Relaxed structures from a DFT study of a regular Hf-O bond near the interface of amorphous HfO2 on amorphous InGa3Zn2O8

They can include metastable forms and reference structures, such as a clean host or a free molecule. Learned potentials proposed many of the starting structures, and made any amorphous part.

A reaction's end (FGa30HHf40In10O160Zn20), relaxed in r2SCAN:
262
Lattice="11 0 0 0 11 0 0 0 25.96" pbc="T T T"
O 6.305 8.313 0.011
O 2.219 1.134 0.217
Ga 0.858 4.753 0.222
O 4.508 5.761 0.74
O 0.536 7.968 0.736
Ga 1.806 9.272 0.651
O 4.676 10.949 0.655
In 9.364 2.496 0.95
O 10.262 5.744 0.933
O 3.48 8.476 0.902
Zn 4.776 1.932 1.027
O 7.625 9.874 1.411
O 1.838 5.484 1.684
O 7.207 5.821 1.711
Zn 7.161 0.763 1.782
Zn 7.101 7.897 1.786
In 9.73 9.845 1.771
O 0.927 10.423 1.815
Ga 1.681 1.271 2.04
O 6.325 2.656 2.113
Zn 5.71 4.582 2.128
Ga 4.575 9.773 2.092
O 0.694 2.901 2.229
Ga 0.492 6.751 2.237
O 9.11 7.732 2.317
O 9.278 0.902 2.385
O 3.38 2.091 2.389
Ga 8.925 5.595 2.54
In 3.467 6.78 2.454
O 8.992 3.707 2.632
Zn 2.686 3.865 2.698
O 5.235 8.082 2.882
O 1.685 7.923 3.048
O 5.783 0.042 3.114
O 3.277 10.228 3.318
O 4.265 4.949 3.403
O 10.638 5.735 3.539
Zn 7.586 2.834 3.655
Ga 0.178 3.96 3.734
Ga 1.457 9.706 3.699
Zn 4.128 0.969 3.839
O 10.302 9.671 3.922
O 1.216 0.727 4.026
O 8.197 6.054 4.291
In 10.119 0.824 4.405
O 1.896 4.202 4.529
In 9.115 7.943 4.468
Ga 6.83 10.618 4.536
Ga 5.484 7.883 4.718
O 7.156 8.848 4.708
O 8.067 0.987 4.935
O 3.395 6.897 4.867
O 10.298 2.93 4.987
O 6.605 3.559 5.1
Ga 3.417 5.056 5.165
O 3.716 1.875 5.413
Ga 7.215 5.195 5.54
O 1.618 9.328 5.555
O 5.868 6.419 5.712
O 5.942 0.216 6.023
In 1.881 1.188 6.027
Ga 2.757 8.047 6.124
Zn 5.061 2.935 6.205
O 4.586 8.704 6.308
O 9.776 7.9 6.434
O 10.814 0.322 6.522
Zn 0.033 9.33 6.688
Ga 7.501 1.146 6.776
Ga 10.477 3.407 6.752
O 4.046 4.545 6.841
Ga 4.756 10.387 7.124
O 1.052 2.626 7.313
O 10.549 5.147 7.274
O 7.942 5.208 7.261
Zn 5.671 7.234 7.411
O 3.026 10.953 7.401
O 9.105 2.331 7.535
O 6.331 2.342 7.577
Ga 9.13 6.627 7.601
O 2.039 7.468 7.718
O 8.332 10.774 7.795
Ga 9.956 0.643 8.194
O 7.419 7.668 8.206
Zn 0.934 5.901 8.263
O 5.776 10.4 8.639
In 7.712 3.621 8.667
O 0.395 9.84 8.66
Ga 4.204 4.676 8.779
O 4.554 6.667 8.877
Ga 7.459 9.433 8.856
Ga 2.208 10.326 8.926
Zn 1.78 2.664 9.012
O 3.778 2.875 9.143
Zn 5.478 1.55 9.179
O 10.209 6.912 9.189
Ga 2.859 7.397 9.457
O 6.018 4.633 9.576
O 2.375 5.478 9.589
O 3.47 9.176 9.618
O 1.962 0.784 9.971
O 9.925 1.025 10.029
Ga 10.723 8.706 10.012
O 7.199 2.05 10.07
O 8.955 9.339 10.131
In 6.328 6.651 10.191
O 8.875 4.171 10.43
O 6.442 8.835 10.487
O 1.333 7.848 10.597
O 1.135 3.155 10.747
Ga 9.566 5.883 10.659
Ga 4.891 9.907 10.681
O 4.856 0.732 10.789
Ga 8.323 0.933 11.009
Zn 0.499 0.463 11.142
In 3.317 2.01 11.211
O 8.159 6.865 11.175
Ga 1.843 4.815 11.408
Zn 7.212 3.469 11.53
O 3.545 4.045 11.675
O 10.983 5.346 11.674
Ga 7.966 8.804 11.692
O 5.069 6.717 11.861
O 0.095 9.626 11.86
In 10.264 3.159 12.002
O 7.717 10.68 12.212
O 4.558 9.418 12.408
O 8.339 2.112 12.494
Ga 4.727 5.092 12.516
Ga 1.138 8.061 12.494
O 10.96 1.304 12.809
O 2.113 6.344 12.818
O 2.79 0.947 12.921
O 6.237 4.154 12.947
Zn 5.696 8.076 13.205
O 1.28 3.739 13.31
O 10.589 7.43 13.4
O 7.602 8.24 13.383
Zn 10.367 10.425 13.47
Zn 3.465 10.242 13.64
O 9.7 4.218 13.789
Hf 0.243 5.54 13.857
Hf 7.408 0.806 14.085
Hf 1.534 1.955 14.089
O 2.11 8.639 14.062
O 4.299 5.257 14.364
Zn 8.911 7.448 14.549
O 5.716 2.037 14.674
Hf 3.173 6.932 14.713
O 8.924 10.687 14.742
Hf 5.753 4.033 15.014
O 4.906 7.96 14.974
O 0.537 10.833 15.059
O 8.446 2.144 15.335
O 6.119 10.627 15.275
O 1.648 5.674 15.357
O 2.998 2.449 15.481
O 3.309 10.586 15.54
O 7.335 5.082 15.559
O 10.063 5.971 15.6
O 0.344 2.249 15.725
Hf 9.137 4.093 15.792
Hf 9.928 0.868 16.117
Hf 4.592 1.022 16.095
Hf 1.561 9.472 16.141
O 7.922 7.888 16.167
Hf 6.145 8.874 16.446
O 2.672 7.669 16.605
O 10.976 8.134 16.691
O 5.404 3.942 16.993
Hf 1.807 3.018 17.13
O 10.943 4.144 17.058
Hf 0.674 6.233 17.071
O 5.446 7.194 17.545
O 10.101 10.398 17.509
O 5.923 1.204 17.605
O 8.425 4.289 17.691
Hf 9.12 8.509 17.742
Hf 6.837 5.651 17.778
O 9.479 1.837 17.899
O 3.48 1.9 17.87
O 7.476 9.711 17.906
O 2.166 10.064 17.891
O 2.173 4.856 18
O 4.929 9.708 17.979
O 1.022 1.779 18.498
Hf 3.64 8.105 18.451
O 8.217 6.862 18.68
Hf 5.258 2.867 18.777
Hf 10.032 3.652 18.888
O 10.729 5.789 18.894
O 1.617 7.538 19.005
Hf 6.355 10.937 19.224
Hf 10.003 0.409 19.275
Hf 2.636 0.517 19.285
O 6.047 4.801 19.387
O 10.108 8.461 19.551
O 3.808 6.492 19.691
O 6.887 2.118 19.779
Hf 1.748 5.629 19.907
O 4.595 0.933 19.974
O 3.184 9.409 20.148
O 0.736 10.795 20.144
O 8.291 10.813 20.139
O 8.816 4.532 20.23
O 0.698 3.904 20.284
O 4.15 3.482 20.385
Hf 9.435 6.497 20.433
O 9.816 2.088 20.483
Hf 0.929 8.794 20.548
O 2.336 1.647 21.034
O 6.084 9.739 20.964
Hf 4.721 5.344 21.164
Hf 7.598 3.258 21.269
O 0.372 6.805 21.268
O 8.03 7.666 21.33
Hf 0.535 2.285 21.525
O 2.607 5.594 21.741
Hf 8.048 9.619 21.825
Hf 4.164 2.017 21.938
O 6.625 4.911 21.946
Hf 4.317 9.063 21.912
O 10.176 9.539 21.925
O 5.255 7.181 22.092
O 2.219 8.456 22.27
O 6.18 2.154 22.45
O 9.142 5.644 22.458
O 4.14 10.968 22.523
O 4.243 4.016 22.852
O 8.595 2.842 22.997
Hf 7.236 6.637 22.951
O 0.543 0.842 23.103
O 0.379 3.457 23.107
Hf 1.552 6.708 23.071
O 7.245 8.652 23.543
O 8.568 10.807 23.509
O 3.15 1.784 23.819
Hf 10.517 10.222 23.774
Hf 9.66 4.354 23.913
O 0.166 8.181 23.921
O 4.268 9.023 24.094
H 2.042 9.231 24.191
Hf 7.039 2.128 24.348
O 3.091 6.387 24.373
O 6.011 0.291 24.458
O 0.285 5.733 24.533
O 5.804 5.9 24.482
Hf 3.969 0.024 24.601
Hf 1.277 2.048 24.695
Hf 4.1 4.468 24.734
O 8.478 6.335 24.718
O 1.91 9.958 24.831
Hf 7.399 9.946 25.203
O 8.158 3.708 25.324
Hf 4.637 7.443 25.323
O 5.387 2.963 25.352
O 2.297 3.839 25.378
Hf 10.118 7.311 25.386
F 10.698 0.696 25.453
O 9.439 9.303 25.525
O 10.764 3.287 25.594
Zn 7.169 5.327 25.82
O 7.95 1.091 25.896

A reaction's end (FGa30HHf40In10O160Zn20), relaxed in HSE06:
262
Lattice="11 0 0 0 11 0 0 0 25.96" pbc="T T T"
O 6.252 8.408 0.027
Ga 0.873 4.864 0.186
O 0.751 1.339 0.39
O 4.283 10.974 0.69
O 4.533 5.747 0.753
Ga 1.842 9.293 0.766
O 10.307 5.906 0.933
O 0.328 8.238 0.908
O 3.469 8.414 0.937
Zn 4.807 1.885 1.008
In 9.792 2.433 1.117
O 7.824 9.929 1.238
Zn 7.36 0.818 1.667
O 1.835 5.555 1.66
O 7.207 5.848 1.714
Zn 7.097 7.955 1.771
In 9.832 9.768 1.875
O 1.11 10.426 2.011
O 6.258 2.624 2.146
Zn 5.721 4.574 2.069
Ga 4.557 9.769 2.111
Ga 1.468 1.323 2.15
O 3.21 2.048 2.215
Ga 0.501 6.795 2.261
O 0.627 3.037 2.395
O 8.997 7.766 2.421
O 9.399 0.842 2.476
In 3.499 6.755 2.471
O 8.962 3.746 2.567
Ga 8.91 5.641 2.56
Zn 2.643 3.864 2.705
O 5.855 0.036 2.948
O 5.254 8.079 2.877
O 1.747 7.923 3.044
O 4.25 4.909 3.382
O 3.411 10.17 3.508
Zn 7.582 2.894 3.607
O 10.624 5.811 3.559
Zn 4.098 1.018 3.723
Ga 1.563 9.697 3.78
Ga 0.167 4.075 3.887
O 10.316 9.641 4.003
O 1.214 0.767 4.119
O 8.219 6.037 4.337
In 10.119 0.79 4.52
In 9.055 7.958 4.539
Ga 6.783 10.652 4.468
O 1.905 4.274 4.563
Ga 5.468 7.889 4.725
O 7.11 8.889 4.72
O 8.055 0.956 4.948
O 3.446 6.894 4.866
O 10.268 2.962 5.038
O 6.636 3.56 5.098
Ga 3.467 5.053 5.166
O 3.716 1.981 5.283
Ga 7.224 5.19 5.571
O 1.621 9.271 5.598
O 5.889 6.428 5.711
O 5.872 0.242 5.951
In 1.935 1.298 6.04
Ga 2.774 8.004 6.144
Zn 5.093 2.924 6.175
O 4.58 8.684 6.334
O 9.746 7.907 6.479
O 10.826 0.335 6.577
Zn 0.029 9.328 6.707
Ga 7.453 1.103 6.759
Ga 10.449 3.409 6.806
O 4.083 4.538 6.839
Ga 4.748 10.378 7.093
O 1.064 2.674 7.321
O 7.941 5.193 7.292
O 10.537 5.153 7.294
O 3.037 0.007 7.376
Zn 5.668 7.218 7.419
O 6.33 2.319 7.572
O 9.096 2.334 7.574
Ga 9.124 6.617 7.634
O 2.055 7.414 7.717
O 8.311 10.764 7.777
Ga 9.91 0.654 8.199
O 7.411 7.652 8.215
Zn 0.924 5.891 8.292
O 5.787 10.401 8.586
In 7.691 3.607 8.685
O 0.424 9.8 8.669
Ga 4.208 4.669 8.778
Ga 7.452 9.416 8.844
O 4.548 6.657 8.889
Ga 2.212 10.344 8.894
Zn 1.778 2.667 9.033
Zn 5.477 1.534 9.178
O 3.775 2.874 9.151
O 10.204 6.897 9.221
Ga 2.856 7.389 9.456
O 6.011 4.636 9.563
O 2.377 5.46 9.602
O 3.465 9.178 9.569
O 1.957 0.785 9.961
O 9.905 0.991 10.027
Ga 10.73 8.694 10.02
O 7.179 2.055 10.088
O 8.949 9.321 10.116
In 6.317 6.638 10.197
O 8.863 4.163 10.444
O 6.425 8.832 10.463
O 1.349 7.831 10.603
Ga 9.552 5.869 10.683
Ga 4.868 9.883 10.667
O 4.831 0.701 10.765
O 1.11 3.151 10.758
Ga 8.311 0.941 11.011
Zn 0.491 0.454 11.129
In 3.323 1.995 11.203
O 8.141 6.86 11.16
Ga 1.836 4.801 11.412
Zn 7.242 3.478 11.565
O 3.526 4.014 11.695
O 10.973 5.33 11.688
Ga 7.948 8.812 11.667
O 0.093 9.604 11.84
O 5.077 6.675 11.862
In 10.279 3.149 12.039
O 7.69 10.688 12.195
O 4.524 9.37 12.375
O 8.363 2.104 12.495
Ga 4.713 5.063 12.526
Ga 1.135 8.033 12.491
O 10.983 1.292 12.807
O 2.105 6.318 12.822
O 2.803 0.947 12.906
O 6.211 4.118 12.965
Zn 5.691 8.057 13.188
O 1.261 3.717 13.334
O 10.587 7.412 13.393
O 7.596 8.244 13.351
Zn 10.381 10.419 13.455
Zn 3.452 10.222 13.605
O 9.693 4.212 13.801
Hf 0.241 5.526 13.864
Hf 7.404 0.796 14.085
Hf 1.558 1.934 14.1
O 2.103 8.616 14.05
O 4.287 5.247 14.368
Zn 8.908 7.466 14.527
O 5.72 2.022 14.698
Hf 3.168 6.927 14.717
O 8.925 10.69 14.716
Hf 5.724 4.014 15.034
O 4.906 7.939 14.959
O 0.532 10.811 15.043
O 8.46 2.139 15.323
O 6.116 10.615 15.26
O 1.645 5.679 15.361
O 3.028 2.448 15.479
O 3.292 10.586 15.493
O 7.308 5.062 15.575
O 10.057 5.962 15.598
O 0.402 2.203 15.753
Hf 9.113 4.097 15.8
Hf 9.935 0.862 16.093
Hf 4.581 0.991 16.097
O 7.934 7.89 16.149
Hf 1.569 9.469 16.137
Hf 6.147 8.85 16.428
O 2.68 7.683 16.606
O 10.981 8.129 16.686
O 5.391 3.949 17.012
O 10.937 4.135 17.036
Hf 1.819 3.019 17.136
Hf 0.652 6.222 17.061
O 5.451 7.195 17.549
O 10.066 10.401 17.483
O 5.924 1.208 17.594
O 8.42 4.289 17.703
Hf 9.128 8.499 17.739
Hf 6.822 5.64 17.789
O 2.188 10.122 17.85
O 3.479 1.888 17.87
O 9.504 1.857 17.862
O 4.916 9.719 17.918
O 7.462 9.688 17.886
O 2.152 4.862 18.003
O 1.041 1.843 18.548
Hf 3.625 8.123 18.46
O 8.217 6.849 18.658
Hf 5.259 2.838 18.777
Hf 10.043 3.665 18.885
O 10.734 5.781 18.885
O 1.639 7.577 19.035
Hf 9.972 0.431 19.239
Hf 6.335 10.909 19.171
Hf 2.606 0.516 19.304
O 6.028 4.782 19.396
O 10.124 8.409 19.526
O 3.808 6.481 19.689
O 6.882 2.103 19.782
Hf 1.752 5.665 19.896
O 4.582 0.933 19.977
O 0.683 10.768 20.03
O 3.186 9.485 20.125
O 8.269 10.804 20.098
O 0.68 3.922 20.303
O 8.836 4.539 20.258
O 4.196 3.409 20.425
Hf 9.438 6.529 20.422
O 9.831 2.093 20.454
Hf 0.944 8.816 20.651
O 6.051 9.661 20.829
Hf 4.718 5.299 21.141
O 2.309 1.599 21.168
Hf 7.606 3.243 21.261
O 0.38 6.772 21.278
O 7.955 7.628 21.284
Hf 0.524 2.35 21.535
O 2.626 5.401 21.7
Hf 7.958 9.59 21.747
O 10.039 9.35 21.846
Hf 4.34 8.989 21.87
Hf 4.214 1.969 21.952
O 6.614 4.873 21.963
O 5.268 7.125 22.041
O 2.491 8.062 22.016
F 1.341 10.125 22.38
O 6.238 2.127 22.509
O 9.12 5.727 22.495
O 4.33 10.945 22.53
O 8.722 2.819 22.911
O 4.238 3.897 22.912
Hf 7.206 6.636 22.924
Hf 1.658 6.589 23.024
O 0.523 3.573 23.107
O 0.184 1.098 23.355
O 7.078 8.686 23.446
O 8.539 10.782 23.378
Hf 10.582 10.173 23.535
Hf 9.681 4.372 23.837
O 0.469 8.217 23.927
O 4.213 8.928 24.044
O 3.133 1.617 24.068
Hf 7.165 2.211 24.381
O 3.131 6.307 24.396
H 1.895 9.378 24.404
O 0.306 5.789 24.517
O 5.806 5.939 24.488
Hf 4.114 10.893 24.557
O 6.132 0.307 24.739
Hf 1.269 2.216 24.669
O 8.468 6.712 24.743
Hf 4.177 4.446 24.771
O 8.021 3.989 24.977
O 1.998 10.105 25.047
Hf 7.539 9.87 25.075
Hf 4.631 7.423 25.348
Hf 10.233 7.397 25.313
O 9.595 9.409 25.279
O 5.445 2.964 25.398
O 10.677 3.51 25.545
O 2.346 3.846 25.474
Zn 7.27 5.533 25.805
O 8.265 1.38 25.909

A reaction's end (FGa30HHf40In10O160Zn20), relaxed in HSE06 under constraints:
262
Lattice="11 0 0 0 11 0 0 0 25.96" pbc="T T T"
O 6.225 8.396 0.03
Ga 0.865 4.862 0.175
O 0.673 1.361 0.428
Ga 1.811 9.397 0.576
O 4.504 5.751 0.741
O 4.309 10.993 0.696
O 10.285 5.901 0.921
O 0.395 8.213 0.859
O 3.42 8.452 0.914
Zn 4.793 1.895 1.026
In 9.782 2.445 1.13
O 7.754 9.945 1.273
O 1.817 5.546 1.649
Zn 7.329 0.836 1.686
O 7.189 5.86 1.709
Zn 7.073 7.967 1.789
In 9.807 9.784 1.849
O 1.087 10.403 1.979
Zn 5.701 4.591 2.071
Ga 4.511 9.773 2.107
Ga 1.435 1.309 2.173
O 3.18 2.043 2.216
O 6.236 2.64 2.152
Ga 0.489 6.803 2.24
O 0.613 3.045 2.417
O 8.998 7.781 2.39
O 9.367 0.845 2.482
Ga 8.897 5.64 2.546
In 3.459 6.773 2.454
O 8.931 3.749 2.561
Zn 2.619 3.863 2.708
O 5.221 8.081 2.865
O 5.81 0.053 2.976
O 1.713 7.868 3.115
O 4.226 4.925 3.374
O 10.601 5.813 3.54
O 3.374 10.165 3.508
Zn 7.561 2.902 3.611
Zn 4.075 1.012 3.725
Ga 1.533 9.663 3.743
Ga 0.158 4.09 3.9
O 10.302 9.639 3.99
O 1.185 0.763 4.108
O 8.199 6.045 4.321
In 10.097 0.788 4.515
In 9.043 7.961 4.519
Ga 6.759 10.649 4.473
O 1.894 4.299 4.574
Ga 5.434 7.879 4.718
O 7.087 8.882 4.698
O 3.469 6.914 4.878
O 8.039 0.95 4.957
O 10.253 2.967 5.04
O 6.62 3.565 5.105
Ga 3.462 5.069 5.164
O 3.696 1.967 5.292
Ga 7.219 5.195 5.568
O 1.611 9.293 5.591
O 5.891 6.435 5.718
O 5.868 0.236 5.971
In 1.915 1.265 6.035
Ga 2.762 8.027 6.138
Zn 5.076 2.917 6.176
O 4.573 8.691 6.347
O 9.73 7.905 6.468
O 10.808 0.329 6.574
Zn 0.016 9.324 6.696
Ga 7.444 1.1 6.766
Ga 10.446 3.402 6.808
O 4.076 4.54 6.837
Ga 4.741 10.379 7.109
O 1.053 2.651 7.323
O 10.537 5.148 7.293
O 7.942 5.19 7.288
O 3.028 0.005 7.389
Zn 5.66 7.231 7.419
O 6.322 2.32 7.577
O 9.09 2.331 7.581
Ga 9.123 6.613 7.628
O 2.051 7.421 7.714
O 8.302 10.764 7.792
Ga 9.906 0.652 8.202
O 7.404 7.649 8.228
Zn 0.928 5.892 8.277
O 5.778 10.395 8.607
In 7.688 3.605 8.684
O 0.416 9.797 8.669
Ga 4.21 4.67 8.772
O 4.547 6.657 8.893
Ga 7.448 9.414 8.853
Ga 2.203 10.339 8.902
Zn 1.779 2.658 9.029
Zn 5.474 1.537 9.186
O 3.773 2.876 9.154
O 10.2 6.893 9.218
Ga 2.853 7.389 9.451
O 6.011 4.635 9.564
O 2.373 5.46 9.597
O 3.458 9.176 9.581
O 1.954 0.779 9.972
O 9.905 0.989 10.034
Ga 10.727 8.685 10.016
O 7.179 2.055 10.096
O 8.949 9.317 10.124
In 6.322 6.638 10.193
O 8.865 4.157 10.448
O 6.427 8.829 10.477
O 1.343 7.824 10.604
Ga 9.554 5.864 10.682
Ga 4.868 9.884 10.668
O 4.83 0.704 10.775
O 1.117 3.149 10.762
Ga 8.31 0.937 11.015
Zn 0.486 0.441 11.134
In 3.317 1.995 11.206
O 8.145 6.854 11.168
Ga 1.841 4.806 11.401
Zn 7.249 3.475 11.571
O 3.527 4.014 11.698
O 10.975 5.324 11.691
Ga 7.952 8.806 11.674
O 5.089 6.665 11.868
O 0.092 9.595 11.85
In 10.287 3.141 12.037
O 7.697 10.684 12.205
O 4.525 9.367 12.379
O 8.37 2.098 12.502
Ga 4.723 5.052 12.528
Ga 1.137 8.028 12.493
O 10.992 1.284 12.818
O 2.107 6.314 12.821
O 2.815 0.946 12.918
O 6.216 4.104 12.976
Zn 5.694 8.053 13.185
O 1.268 3.71 13.343
O 10.593 7.404 13.406
O 7.599 8.243 13.36
Zn 10.386 10.409 13.466
Zn 3.454 10.217 13.613
O 9.701 4.199 13.806
Hf 0.249 5.515 13.866
Hf 7.418 0.792 14.09
Hf 1.566 1.931 14.102
O 2.11 8.607 14.055
O 4.293 5.235 14.371
Zn 8.919 7.463 14.525
O 5.732 2.013 14.711
Hf 3.178 6.918 14.712
O 8.928 10.675 14.729
Hf 5.726 4.004 15.044
O 4.921 7.926 14.963
O 0.53 10.778 15.059
O 8.478 2.124 15.335
O 6.125 10.605 15.265
O 1.656 5.673 15.361
O 3.038 2.435 15.492
O 3.296 10.574 15.507
O 7.315 5.046 15.587
O 10.071 5.94 15.608
O 0.415 2.171 15.764
Hf 9.12 4.082 15.801
Hf 9.945 0.837 16.11
Hf 4.595 0.974 16.105
Hf 1.579 9.447 16.148
O 7.957 7.876 16.155
Hf 6.166 8.842 16.422
O 2.706 7.668 16.604
O 10.994 8.101 16.706
O 5.402 3.943 17.028
O 10.944 4.103 17.046
Hf 1.827 2.979 17.147
Hf 0.659 6.188 17.063
O 10.098 10.374 17.504
O 5.942 1.201 17.599
O 5.473 7.181 17.556
O 8.432 4.269 17.713
Hf 9.138 8.481 17.745
Hf 6.835 5.614 17.802
O 9.517 1.823 17.884
O 3.493 1.865 17.879
O 4.938 9.704 17.909
O 7.483 9.678 17.883
O 2.192 10.083 17.874
O 2.162 4.826 18.001
Hf 3.669 8.091 18.445
O 1.051 1.777 18.551
O 8.23 6.836 18.678
Hf 5.269 2.825 18.794
Hf 10.045 3.636 18.894
O 10.745 5.757 18.896
O 1.653 7.533 19.009
Hf 6.376 10.914 19.176
Hf 10.038 0.406 19.261
Hf 2.646 0.491 19.314
O 6.055 4.757 19.415
O 10.144 8.404 19.546
O 3.814 6.445 19.681
O 6.897 2.088 19.795
Hf 1.77 5.619 19.898
O 4.607 0.916 19.98
O 3.236 9.434 20.113
O 0.748 10.735 20.101
O 8.312 10.794 20.093
O 0.704 3.893 20.3
O 8.855 4.513 20.274
O 4.196 3.406 20.432
Hf 9.447 6.495 20.436
O 9.868 2.067 20.462
Hf 0.978 8.748 20.547
O 6.101 9.677 20.843
O 2.33 1.592 21.157
Hf 4.726 5.29 21.164
Hf 7.595 3.242 21.281
O 0.391 6.766 21.264
O 8.023 7.652 21.315
Hf 0.548 2.334 21.55
O 2.624 5.44 21.72
Hf 8.012 9.604 21.76
Hf 4.398 9 21.869
O 10.134 9.477 21.893
Hf 4.217 1.974 21.988
O 6.629 4.887 21.971
O 5.287 7.136 22.015
O 2.455 8.132 22.046
O 6.237 2.138 22.52
O 9.128 5.721 22.508
F 1.677 10.296 22.478
O 4.343 10.949 22.544
O 8.72 2.802 22.915
O 4.259 3.937 22.905
Hf 7.213 6.653 22.945
Hf 1.635 6.63 23.037
O 0.536 3.542 23.123
H 1.974 9.789 23.232
O 0.183 1.073 23.354
O 7.069 8.706 23.434
O 8.528 10.773 23.438
Hf 10.497 10.208 23.671
Hf 9.685 4.346 23.836
O 0.381 8.255 23.903
O 3.158 1.683 24.005
O 4.224 8.93 24.026
Hf 7.135 2.219 24.413
O 3.103 6.314 24.395
O 0.296 5.802 24.511
O 5.783 5.963 24.48
Hf 4.019 10.894 24.582
Hf 1.275 2.172 24.696
O 8.436 6.755 24.749
O 6.112 0.323 24.759
Hf 4.158 4.458 24.777
O 8.01 4.01 24.966
O 2.013 10.325 24.991
Hf 7.462 9.872 25.115
Hf 10.218 7.4 25.326
O 5.431 2.988 25.412
Hf 4.589 7.441 25.355
O 9.554 9.434 25.393
O 10.674 3.508 25.536
O 2.333 3.826 25.474
Zn 7.248 5.552 25.799
O 8.25 1.404 25.925
